Relaxed structures from a DFT study of interstitial H near the interface of SiO2 on Si0.75Ge0.25(001) strained to Si

They can include metastable forms and reference structures, such as a clean host or a free molecule. Learned potentials proposed many of the starting structures, and made any amorphous part.

A periodic cell (Ge20H7O69Si113, charge -1), relaxed in r2SCAN:
209
Lattice="10.8886 0 0 0 10.8886 0 0.5327 0.1803 30.2467" pbc="T T T"
O 2.815 8.203 0.141
O 8.329 2.714 0.238
Si 4.403 4.119 0.643
Si 1.658 7.108 0.596
Si 3.938 9.322 0.629
Si 1.286 1.29 0.718
Si 7.254 1.569 0.76
Si 9.442 3.784 0.837
Si 7.453 7.388 0.761
Si 9.144 9.111 0.752
Si 2.809 5.42 1.845
Si 5.58 8.21 1.946
Si 2.835 0.046 1.967
Si 5.684 2.765 2.048
Si 8.325 5.533 1.963
Si 0.098 8.208 1.966
Si 8.292 10.858 2.098
Si 0.044 2.614 2.181
Si 4.219 1.407 3.332
Si 1.499 4.078 3.324
Si 4.204 6.776 3.257
Si 1.475 9.561 3.335
Si 7.004 4.149 3.38
Si 9.697 6.818 3.379
Si 6.854 9.557 3.413
Si 9.619 1.277 3.526
Si 2.869 8.178 4.646
Si 2.871 2.76 4.717
Ge 5.535 5.434 4.723
Si 8.289 8.191 4.718
Ge 5.515 0.031 4.802
Si 8.318 2.771 4.772
Ge 0.141 5.424 4.768
Ge 0.115 10.794 4.842
Ge 1.507 1.389 6.144
Ge 1.541 6.849 6.139
Ge 6.923 6.829 6.129
Si 4.135 9.513 6.14
Ge 6.925 1.454 6.176
Si 4.188 4.084 6.154
Si 9.661 4.071 6.188
Si 9.589 9.476 6.218
Si 8.323 0.079 7.52
Si 8.295 5.444 7.521
Si 2.872 5.451 7.542
Si 5.503 8.172 7.493
Si 11.007 8.166 7.54
Si 2.844 10.893 7.537
Si 0.139 2.738 7.556
Si 5.533 2.77 7.561
H 8.16 8.382 7.753
Si 7.134 9.342 8.697
Si 4.215 1.357 8.893
Si 9.646 1.406 8.928
Si 1.536 4.061 8.899
Si 6.955 4.088 8.902
Si 4.195 6.839 8.918
Si 9.642 6.809 8.88
Si 1.489 9.518 8.891
Ge 11.01 5.398 10.248
Ge 5.623 10.807 10.158
Si 2.904 2.728 10.269
Si 8.295 2.752 10.311
Ge 5.583 5.452 10.294
Si 8.331 8.136 10.29
Si 2.858 8.214 10.292
Ge 10.994 10.863 10.295
Ge 1.54 1.372 11.679
Ge 6.861 1.382 11.665
Si 4.228 4.071 11.692
Si 9.665 4.071 11.704
Ge 1.512 6.789 11.665
Ge 6.976 6.831 11.734
Si 9.61 9.483 11.68
Si 4.201 9.603 11.655
Si 11.043 2.721 13.047
Si 10.954 8.105 13.019
Si 5.546 8.252 13
Si 8.219 10.84 12.987
Si 5.549 2.773 13.148
Si 2.915 5.436 13.064
Si 8.343 5.424 13.11
Si 2.875 10.901 13.125
Si 9.608 1.294 14.254
Si 1.435 9.436 14.319
Si 1.56 4.06 14.407
Si 4.267 6.894 14.372
Si 6.884 9.532 14.429
Si 6.981 4.123 14.503
Si 9.653 6.803 14.504
Si 4.189 1.424 14.555
Si 10.9 10.751 15.583
Si 8.38 2.653 15.712
Si 2.81 8.164 15.712
Ge 11.098 5.414 15.821
Ge 5.773 5.739 15.834
Si 8.276 8.223 15.806
Si 3.031 2.975 15.942
Ge 5.585 10.925 15.907
O 1.074 0.885 16.308
Si 10.082 3.622 16.988
Si 4.213 4.605 17.078
Si 1.822 6.576 17.127
Si 3.964 9.62 17.1
Si 9.423 9.758 17.097
Si 7.306 1.162 17.158
Si 0.815 2.01 17.442
O 2.323 2.625 17.448
Ge 6.939 7.18 17.497
O 3.036 5.607 17.66
O 8.375 10.905 17.666
H 3.038 10.539 17.821
O 5.023 3.98 18.351
H 9.665 3.985 18.356
O 10.004 8.973 18.425
O 6.812 2.009 18.469
O 1.113 7.21 18.453
Si 5.348 8.569 18.608
O 11.213 1.218 18.771
Si 6.324 3.412 19.109
O 7.551 4.48 19.163
O 9.594 6.424 19.201
Si 10.638 7.676 19.171
Si 8.009 6.038 19.377
O 5.95 9.855 19.467
O 4.757 7.542 19.763
Si 10.92 1.246 20.352
O 5.844 3.126 20.614
O 9.329 1.186 20.716
O 11.044 8.142 20.67
O 0.661 2.616 20.905
O 4.648 0.801 21.014
O 7.748 6.343 20.971
Si 5.641 10.418 20.956
O 0.698 10.789 20.98
O 3.253 2.98 21.238
Si 4.563 7.681 21.367
Si 4.713 2.357 21.463
O 1.588 4.981 21.627
Si 10.931 9.447 21.615
O 7.034 10.91 21.588
O 3.037 7.283 21.726
Si 8.594 0.265 21.841
Si 1.778 3.361 21.791
O 4.932 9.209 21.785
O 9.349 9.722 21.867
O 5.516 6.679 22.197
Si 7.015 6.121 22.403
Si 2.328 6.086 22.548
O 6.992 4.561 22.864
O 5.204 2.541 22.999
O 0.781 9.175 23.019
O 8.748 0.981 23.275
O 1.521 2.845 23.299
O 3.47 5.257 23.343
O 7.695 6.976 23.602
O 1.335 6.7 23.659
Si 6.205 3.512 23.828
H 1.976 3.256 24.041
Si 0.658 8.068 24.185
O 10.011 7.75 24.482
Si 8.094 1.218 24.726
O 7.206 2.571 24.675
O 5.343 4.38 24.891
Si 3.92 5.133 24.88
Si 8.574 7.226 24.937
O 7.19 10.808 25.135
O 2.749 4.219 25.541
O 1.352 8.613 25.52
O 4.042 6.591 25.551
O 8.716 5.82 25.745
O 9.321 1.446 25.751
O 7.953 8.376 25.904
O 5.435 8.843 25.944
Si 6.881 9.569 26.147
H 2.815 10.602 26.073
O 0.755 2.708 26.385
Si 4.541 7.675 26.65
Si 2.135 9.445 26.665
Si 2.033 3.584 26.846
Si 10.155 2.248 26.875
O 9.35 3.621 27.212
Si 8.966 5.2 27.224
O 3.246 8.414 27.284
O 3.115 2.632 27.569
O 5.285 4.168 27.647
O 6.926 10.204 27.641
O 1.627 4.805 27.81
O 5.401 6.847 27.753
O 1.084 9.972 27.776
O 10.182 6.044 27.913
O 5.367 1.461 27.967
O 10.352 1.205 28.102
O 7.598 5.374 28.058
Si 4.566 2.835 28.252
Si 6.016 5.459 28.333
Si 6.154 0.248 28.72
Si 0.577 5.551 28.787
Si 11.021 10.783 28.807
O 9.912 9.766 29.413
O 1.376 6.758 29.5
O 5.106 10.203 29.527
H 7.702 7.343 29.57
O 7.229 0.952 29.688
O 4.415 3.135 29.835
O 10.91 4.47 29.839
O 5.756 5.379 29.934
H 2.336 2.421 29.976
O 0.971 0.359 30.099

A periodic cell (Ge20H7O69Si113, charge -1), relaxed in r2SCAN:
209
Lattice="10.8886 0 0 0 10.8886 0 0.5327 0.1803 30.2467" pbc="T T T"
O 2.813 8.194 0.143
O 8.326 2.704 0.24
Si 4.402 4.111 0.637
Si 1.657 7.099 0.597
Si 3.934 9.316 0.629
Si 1.285 1.281 0.712
Si 9.141 9.099 0.74
Si 7.247 1.563 0.763
Si 9.439 3.775 0.835
Si 7.453 7.377 0.751
Si 2.812 5.41 1.844
Si 5.582 8.202 1.936
Si 2.826 0.038 1.97
Si 8.321 5.524 1.961
Si 0.092 8.2 1.962
Si 5.68 2.768 2.053
Si 8.288 10.843 2.088
Si 0.045 2.606 2.176
Si 4.215 1.399 3.328
Si 1.5 4.069 3.32
Si 4.208 6.773 3.252
Si 1.464 9.551 3.337
Si 6.998 4.154 3.391
Si 9.7 6.8 3.375
Si 6.848 9.55 3.408
Si 9.609 1.271 3.512
Si 2.868 8.168 4.635
Si 2.871 2.754 4.713
Ge 5.534 5.447 4.745
Si 8.296 8.184 4.704
Ge 5.516 0.03 4.796
Si 8.306 2.752 4.763
Ge 0.149 5.416 4.765
Ge 0.112 10.809 4.839
Ge 1.545 6.85 6.133
Si 4.141 9.499 6.121
Ge 1.51 1.385 6.15
Ge 6.949 1.415 6.185
Si 9.662 4.046 6.161
Si 4.188 4.075 6.156
Ge 6.945 6.841 6.151
Si 9.6 9.465 6.195
Si 5.548 2.758 7.546
Si 2.87 5.445 7.538
Si 8.3 5.398 7.508
Si 10.991 8.147 7.542
Si 5.51 8.191 7.515
Si 2.838 10.864 7.532
Si 11.005 2.719 7.558
Si 8.29 10.865 7.565
Si 4.171 1.39 8.867
Si 9.637 1.362 8.928
Si 1.519 4.058 8.89
Si 6.936 4.088 8.907
Si 9.682 6.715 8.854
Si 4.208 6.817 8.917
Si 1.469 9.513 8.898
Si 6.834 9.566 8.868
H 9.409 9.304 8.953
Si 8.512 8.382 9.983
Si 8.297 2.747 10.288
Si 2.904 2.764 10.271
Ge 11.005 5.363 10.277
Ge 5.631 5.497 10.318
Si 2.85 8.197 10.271
Ge 5.481 10.915 10.275
Ge 11.023 10.887 10.324
Ge 7.116 6.965 11.601
Ge 1.56 1.398 11.687
Ge 6.886 1.407 11.695
Si 4.252 4.102 11.68
Si 9.642 4.057 11.721
Ge 1.506 6.786 11.665
Si 9.629 9.503 11.685
Si 4.158 9.555 11.699
Si 10.938 8.097 13.018
Si 5.587 8.216 12.965
Si 8.22 10.824 12.999
Si 11.041 2.722 13.055
Si 2.918 5.438 13.062
Si 8.312 5.46 13.068
Si 2.861 10.908 13.141
Si 5.542 2.789 13.154
Si 9.605 1.292 14.257
Si 1.421 9.43 14.319
Si 1.558 4.066 14.408
Si 4.278 6.902 14.356
Si 6.866 9.523 14.425
Si 6.989 4.144 14.488
Si 9.641 6.789 14.495
Si 4.191 1.425 14.559
Si 10.893 10.748 15.586
Si 8.375 2.66 15.705
Si 2.813 8.162 15.701
Ge 11.093 5.417 15.821
Ge 5.767 5.739 15.827
Si 8.271 8.22 15.797
Si 3.026 2.976 15.941
Ge 5.583 10.923 15.907
O 1.072 0.879 16.307
Si 10.08 3.62 16.984
Si 4.209 4.608 17.075
Si 1.819 6.58 17.12
Si 3.96 9.618 17.096
Si 9.414 9.755 17.094
Si 7.303 1.164 17.152
Si 0.811 2.007 17.439
O 2.32 2.622 17.447
Ge 6.936 7.177 17.49
O 3.031 5.609 17.657
O 8.37 10.905 17.662
H 3.034 10.533 17.822
O 5.019 3.984 18.348
H 9.663 3.981 18.353
O 1.11 7.218 18.446
O 9.992 8.971 18.424
O 6.806 2.01 18.464
Si 5.345 8.564 18.604
O 11.209 1.215 18.768
Si 6.319 3.412 19.105
O 7.548 4.478 19.162
O 9.592 6.42 19.197
Si 10.633 7.675 19.166
Si 8.006 6.036 19.372
O 5.946 9.85 19.464
O 4.755 7.539 19.76
Si 10.915 1.244 20.348
O 5.837 3.124 20.61
O 9.324 1.182 20.714
O 11.04 8.14 20.666
O 0.654 2.614 20.902
O 4.645 0.797 21.012
O 7.744 6.342 20.968
Si 5.638 10.414 20.953
O 0.694 10.787 20.978
O 3.247 2.973 21.241
Si 4.561 7.678 21.364
Si 4.71 2.353 21.46
O 1.585 4.978 21.622
Si 10.928 9.444 21.611
O 7.03 10.905 21.587
O 3.035 7.28 21.724
Si 8.59 0.261 21.838
Si 1.771 3.358 21.788
O 4.929 9.206 21.783
O 9.347 9.719 21.867
O 5.513 6.676 22.195
Si 7.013 6.119 22.399
Si 2.324 6.083 22.544
O 6.99 4.559 22.862
O 5.203 2.537 22.996
O 0.78 9.172 23.014
O 8.742 0.978 23.273
O 1.509 2.845 23.297
O 3.466 5.253 23.339
O 7.692 6.974 23.599
O 1.331 6.695 23.655
Si 6.203 3.51 23.825
H 1.969 3.254 24.037
Si 0.656 8.065 24.18
O 10.009 7.75 24.478
Si 8.09 1.215 24.723
O 7.204 2.569 24.675
O 5.34 4.376 24.887
Si 3.916 5.129 24.876
Si 8.573 7.224 24.933
O 7.186 10.806 25.137
O 2.746 4.214 25.539
O 4.037 6.586 25.549
O 1.351 8.608 25.515
O 9.318 1.442 25.748
O 8.718 5.819 25.741
O 7.951 8.372 25.903
O 5.434 8.837 25.941
Si 6.879 9.565 26.147
H 2.817 10.597 26.063
O 0.753 2.7 26.38
Si 4.538 7.67 26.646
Si 2.135 9.442 26.657
Si 2.03 3.578 26.842
Si 10.153 2.244 26.87
O 9.35 3.618 27.207
Si 8.964 5.197 27.219
O 3.244 8.412 27.281
O 3.111 2.627 27.567
O 5.281 4.162 27.642
O 6.921 10.196 27.643
O 1.622 4.798 27.808
O 5.397 6.841 27.751
O 1.084 9.973 27.766
O 10.178 6.04 27.914
O 5.363 1.454 27.958
O 10.348 1.201 28.099
O 7.595 5.367 28.05
Si 4.563 2.828 28.246
Si 6.013 5.453 28.327
Si 6.147 0.244 28.718
Si 0.573 5.543 28.785
Si 11.02 10.779 28.799
O 9.912 9.757 29.403
O 1.375 6.747 29.502
O 5.095 10.203 29.526
H 7.701 7.328 29.561
O 7.215 0.952 29.691
O 4.418 3.124 29.83
O 10.905 4.462 29.836
O 5.756 5.371 29.929
H 2.341 2.411 29.973
O 0.968 0.351 30.094

A periodic cell (Ge20H7O69Si113, net moment 1 μB), relaxed in r2SCAN:
209
Lattice="10.8886 0 0 0 10.8886 0 0.5327 0.1803 30.2467" pbc="T T T"
O 2.816 8.196 0.15
O 8.328 2.708 0.244
Si 4.404 4.114 0.631
Si 1.658 7.1 0.592
Si 3.936 9.319 0.626
Si 1.284 1.279 0.706
Si 7.455 7.378 0.748
Si 9.143 9.102 0.737
Si 7.25 1.565 0.758
Si 9.445 3.777 0.832
Si 2.814 5.413 1.841
Si 5.585 8.203 1.933
Si 2.826 0.039 1.967
Si 5.682 2.77 2.048
Si 8.323 5.526 1.957
Si 0.094 8.202 1.96
Si 8.29 10.847 2.087
Si 0.049 2.604 2.174
Si 4.209 6.775 3.247
Si 4.214 1.404 3.32
Si 1.502 4.069 3.313
Si 1.465 9.554 3.337
Si 7 4.156 3.385
Si 9.7 6.804 3.371
Si 6.851 9.55 3.403
Si 9.613 1.271 3.512
Si 2.873 8.172 4.634
Si 2.874 2.758 4.707
Ge 5.534 5.447 4.736
Si 8.297 8.187 4.705
Si 8.312 2.759 4.761
Ge 0.145 5.411 4.754
Ge 0.116 10.812 4.844
Ge 5.509 10.915 4.784
Ge 1.515 1.391 6.146
Ge 1.549 6.837 6.114
Ge 6.943 6.84 6.14
Si 4.144 9.504 6.126
Ge 6.935 1.421 6.161
Si 4.191 4.078 6.15
Si 9.666 4.051 6.166
Si 9.601 9.468 6.201
Si 5.546 2.756 7.54
Si 2.869 5.445 7.531
Si 8.295 5.409 7.504
Si 11.011 8.131 7.525
Si 5.522 8.19 7.511
Si 2.835 10.868 7.531
Si 8.273 10.891 7.542
Si 11.011 2.717 7.558
Si 4.176 1.387 8.863
Si 9.632 1.361 8.922
Si 1.519 4.063 8.886
Si 6.948 4.077 8.895
Si 9.681 6.727 8.855
Si 4.199 6.83 8.905
Si 1.467 9.508 8.893
Si 6.853 9.566 8.87
H 9.34 9.146 9.108
Si 8.405 8.282 10.104
Si 8.301 2.747 10.292
Si 2.899 2.758 10.266
Ge 11.014 5.378 10.28
Ge 5.596 5.462 10.279
Si 2.85 8.202 10.275
Ge 5.497 10.924 10.276
Ge 11.004 10.87 10.318
Ge 1.554 1.392 11.679
Ge 6.891 1.417 11.702
Si 4.239 4.088 11.691
Si 9.659 4.056 11.713
Ge 1.513 6.793 11.673
Ge 7.012 6.863 11.677
Si 9.616 9.497 11.703
Si 4.157 9.572 11.69
Si 10.949 8.101 13.029
Si 5.576 8.255 12.987
Si 8.22 10.839 13.011
Si 11.051 2.723 13.056
Si 2.921 5.441 13.067
Si 8.349 5.448 13.092
Si 2.862 10.917 13.141
Si 5.545 2.792 13.162
Si 9.615 1.299 14.263
Si 1.43 9.439 14.324
Si 1.565 4.067 14.413
Si 4.287 6.894 14.363
Si 6.88 9.538 14.444
Si 6.985 4.148 14.501
Si 9.654 6.804 14.513
Si 4.192 1.431 14.565
Si 10.903 10.756 15.595
Si 8.383 2.668 15.709
Si 2.825 8.167 15.699
Ge 11.1 5.416 15.826
Ge 5.778 5.749 15.844
Si 8.277 8.227 15.812
Ge 5.581 10.93 15.916
Si 3.032 2.982 15.951
O 1.08 0.897 16.301
Si 10.086 3.625 16.994
Si 4.215 4.613 17.086
Si 1.825 6.586 17.123
Si 3.962 9.621 17.103
Si 9.423 9.766 17.105
Si 7.305 1.175 17.156
Si 0.818 2.01 17.45
O 2.325 2.63 17.452
Ge 6.944 7.187 17.507
O 3.035 5.616 17.656
O 8.375 10.918 17.655
H 3.022 10.537 17.81
O 5.027 3.994 18.355
H 9.661 3.994 18.357
O 1.113 7.236 18.435
O 9.995 8.98 18.43
O 6.809 2.022 18.46
Si 5.346 8.574 18.617
O 11.21 1.208 18.767
Si 6.327 3.421 19.117
O 7.558 4.486 19.157
O 9.601 6.429 19.194
Si 10.641 7.686 19.174
Si 8.02 6.04 19.387
O 5.945 9.865 19.461
O 4.76 7.544 19.764
Si 10.926 1.248 20.354
O 5.85 3.131 20.617
O 9.336 1.191 20.719
O 11.053 8.149 20.668
O 0.673 2.623 20.883
O 4.653 0.808 21.014
O 7.755 6.345 20.974
Si 5.645 10.425 20.958
O 0.708 10.793 20.981
O 3.26 2.989 21.236
Si 4.567 7.684 21.373
Si 4.717 2.362 21.468
O 1.593 4.987 21.621
Si 10.94 9.453 21.62
O 7.043 10.911 21.58
O 3.041 7.287 21.727
Si 8.6 0.268 21.844
Si 1.782 3.367 21.784
O 4.937 9.214 21.782
O 9.358 9.726 21.867
O 5.524 6.683 22.196
Si 7.021 6.124 22.409
Si 2.331 6.088 22.549
O 6.997 4.564 22.867
O 5.209 2.545 23.002
O 0.79 9.177 23.021
O 8.747 0.982 23.278
O 1.515 2.843 23.286
O 3.474 5.258 23.342
O 7.703 6.981 23.604
O 1.338 6.7 23.66
Si 6.209 3.516 23.833
H 1.97 3.247 24.032
Si 0.665 8.069 24.188
O 10.018 7.755 24.488
Si 8.091 1.217 24.728
O 7.21 2.574 24.681
O 5.346 4.385 24.894
Si 3.92 5.131 24.88
Si 8.581 7.229 24.94
O 7.186 10.809 25.138
O 2.751 4.211 25.538
O 1.361 8.613 25.521
O 4.034 6.587 25.558
O 8.722 5.823 25.747
O 9.318 1.44 25.758
O 7.957 8.376 25.908
O 5.437 8.837 25.94
Si 6.881 9.567 26.146
H 2.821 10.608 26.073
O 0.754 2.701 26.379
Si 4.54 7.674 26.649
Si 2.143 9.448 26.662
Si 2.03 3.578 26.838
Si 10.155 2.246 26.872
O 9.355 3.62 27.216
Si 8.965 5.198 27.223
O 3.252 8.42 27.291
O 3.108 2.628 27.573
O 5.277 4.167 27.648
O 6.92 10.197 27.644
O 1.622 4.8 27.804
O 5.4 6.847 27.757
O 1.09 9.973 27.776
O 10.174 6.042 27.927
O 5.365 1.46 27.964
O 10.354 1.208 28.108
O 7.596 5.366 28.057
Si 4.561 2.832 28.246
Si 6.014 5.457 28.327
Si 6.149 0.247 28.715
Si 0.576 5.544 28.782
Si 11.021 10.78 28.799
O 9.911 9.759 29.405
O 1.378 6.748 29.503
O 5.098 10.21 29.532
H 7.703 7.327 29.559
O 7.218 0.95 29.694
O 4.415 3.125 29.835
O 10.919 4.465 29.846
O 5.757 5.376 29.933
H 2.339 2.407 29.965
O 0.96 0.344 30.108

A periodic cell (Ge20H7O69Si113, net moment 1 μB), relaxed in r2SCAN:
209
Lattice="10.8886 0 0 0 10.8886 0 0.5327 0.1803 30.2467" pbc="T T T"
O 2.822 8.206 0.147
O 8.336 2.718 0.243
Si 4.417 4.123 0.633
Si 1.668 7.109 0.59
Si 3.944 9.328 0.622
Si 1.292 1.29 0.704
Si 9.154 9.114 0.743
Si 7.26 1.574 0.759
Si 9.45 3.789 0.83
Si 7.465 7.389 0.752
Si 2.827 5.424 1.843
Si 5.592 8.214 1.93
Si 2.837 0.05 1.964
Si 8.329 5.534 1.961
Si 0.105 8.209 1.96
Si 5.695 2.779 2.052
Si 8.303 10.861 2.093
Si 0.057 2.618 2.168
Si 4.225 1.413 3.32
Si 1.512 4.078 3.309
Si 4.224 6.786 3.253
Si 1.479 9.562 3.332
Si 7.011 4.162 3.397
Si 9.709 6.814 3.369
Si 6.858 9.561 3.399
Si 9.622 1.297 3.515
Si 2.886 8.183 4.638
Si 2.886 2.77 4.705
Ge 0.148 5.414 4.749
Ge 5.551 5.459 4.748
Si 8.301 8.195 4.698
Ge 5.518 0.032 4.784
Si 8.322 2.774 4.785
Ge 0.135 10.833 4.827
Ge 1.531 1.401 6.142
Ge 1.553 6.837 6.102
Si 4.159 9.511 6.131
Ge 6.938 1.421 6.172
Si 4.2 4.089 6.153
Si 9.675 4.08 6.19
Ge 6.966 6.853 6.157
Si 9.608 9.494 6.166
Si 11.02 2.72 7.549
Si 5.564 2.775 7.549
Si 2.871 5.452 7.535
Si 8.335 5.46 7.548
Si 0.141 8.18 7.473
Si 5.538 8.199 7.52
Si 2.859 10.889 7.53
Si 8.292 10.89 7.542
Si 4.198 1.396 8.871
Si 9.638 1.371 8.913
Si 1.53 4.046 8.88
Si 6.967 4.101 8.905
Si 4.204 6.833 8.908
Si 1.483 9.521 8.868
Si 6.89 9.552 8.885
Si 9.75 6.888 8.969
H 10.601 7.806 10.013
Si 8.235 8.193 10.237
Si 2.886 2.732 10.274
Si 8.295 2.739 10.294
Ge 11.029 5.335 10.291
Ge 5.566 5.436 10.291
Si 2.837 8.192 10.269
Ge 10.985 10.85 10.288
Ge 5.512 10.915 10.275
Si 9.572 9.479 11.649
Ge 1.525 1.363 11.675
Ge 6.885 1.414 11.708
Si 9.643 4.042 11.721
Si 4.216 4.065 11.699
Ge 1.517 6.768 11.678
Ge 6.956 6.825 11.709
Si 4.152 9.561 11.68
Si 10.925 8.094 12.993
Si 5.545 8.239 13.006
Si 8.219 10.833 13
Si 11.039 2.708 13.059
Si 2.92 5.429 13.083
Si 8.33 5.431 13.102
Si 2.85 10.9 13.135
Si 5.534 2.781 13.166
Si 9.6 1.29 14.267
Si 1.406 9.422 14.309
Si 1.555 4.054 14.414
Si 4.267 6.886 14.387
Si 6.873 9.53 14.435
Si 6.972 4.134 14.511
Si 9.644 6.8 14.502
Si 4.178 1.416 14.562
Si 10.892 10.745 15.591
Si 8.371 2.655 15.714
Si 2.796 8.159 15.703
Ge 11.087 5.408 15.82
Si 8.267 8.219 15.806
Si 3.023 2.97 15.949
Ge 5.769 5.741 15.853
Ge 5.572 10.918 15.912
O 1.073 0.881 16.3
Si 10.077 3.616 16.992
Si 4.205 4.601 17.089
Si 1.81 6.574 17.126
Si 3.947 9.612 17.099
Si 9.413 9.755 17.102
Si 7.293 1.162 17.16
Si 0.81 1.999 17.445
O 2.318 2.617 17.45
Ge 6.937 7.182 17.507
O 3.023 5.604 17.655
O 8.364 10.904 17.656
H 3.02 10.535 17.811
O 5.013 3.978 18.359
H 9.658 3.984 18.356
O 1.103 7.218 18.443
O 9.988 8.968 18.425
O 6.799 2.01 18.464
Si 5.335 8.568 18.614
O 11.202 1.202 18.764
Si 6.317 3.411 19.117
O 7.546 4.479 19.152
O 9.592 6.419 19.195
Si 10.63 7.676 19.175
Si 8.009 6.032 19.384
O 5.931 9.863 19.457
O 4.755 7.537 19.763
Si 10.922 1.243 20.352
O 5.847 3.126 20.62
O 9.332 1.186 20.716
O 11.04 8.144 20.669
O 0.671 2.616 20.884
O 4.649 0.803 21.02
O 7.746 6.339 20.971
Si 5.639 10.42 20.956
O 0.704 10.786 20.976
O 3.258 2.984 21.244
Si 4.561 7.679 21.371
Si 4.715 2.358 21.473
O 1.588 4.981 21.624
Si 10.936 9.448 21.619
O 7.04 10.901 21.575
O 3.035 7.282 21.725
Si 8.595 0.265 21.843
Si 1.778 3.361 21.786
O 4.932 9.208 21.78
O 9.356 9.725 21.875
O 5.517 6.679 22.197
Si 7.016 6.121 22.408
Si 2.327 6.084 22.549
O 6.996 4.562 22.867
O 5.209 2.541 23.007
O 0.793 9.173 23.017
O 8.738 0.989 23.273
O 1.509 2.839 23.289
O 3.472 5.257 23.342
O 7.699 6.981 23.601
O 1.334 6.696 23.66
Si 6.209 3.516 23.835
H 1.966 3.244 24.034
Si 0.663 8.067 24.185
O 10.014 7.759 24.481
Si 8.094 1.222 24.728
O 7.21 2.578 24.688
O 5.347 4.387 24.895
Si 3.922 5.136 24.88
Si 8.579 7.231 24.935
O 7.193 10.812 25.141
O 2.755 4.216 25.541
O 1.358 8.61 25.52
O 4.04 6.593 25.555
O 8.725 5.824 25.742
O 9.326 1.447 25.751
O 7.956 8.376 25.907
O 5.439 8.847 25.945
Si 6.886 9.57 26.147
H 2.819 10.605 26.065
O 0.762 2.705 26.387
Si 4.543 7.679 26.648
Si 2.142 9.448 26.658
Si 2.039 3.583 26.843
Si 10.159 2.251 26.871
O 9.359 3.625 27.215
Si 8.972 5.205 27.219
O 3.252 8.421 27.288
O 3.119 2.635 27.577
O 5.289 4.174 27.65
O 6.931 10.202 27.646
O 1.634 4.805 27.81
O 5.404 6.854 27.757
O 1.091 9.977 27.772
O 10.186 6.049 27.916
O 5.378 1.468 27.964
O 10.354 1.211 28.105
O 7.606 5.379 28.058
Si 4.573 2.839 28.248
Si 6.023 5.466 28.327
Si 6.16 0.253 28.714
Si 0.583 5.554 28.779
Si 11.027 10.787 28.797
O 9.919 9.768 29.411
O 1.385 6.757 29.503
O 5.106 10.216 29.528
H 7.718 7.338 29.562
O 7.226 0.954 29.699
O 4.43 3.132 29.837
O 10.919 4.479 29.842
O 5.769 5.385 29.933
H 2.35 2.422 29.969
O 0.974 0.356 30.099
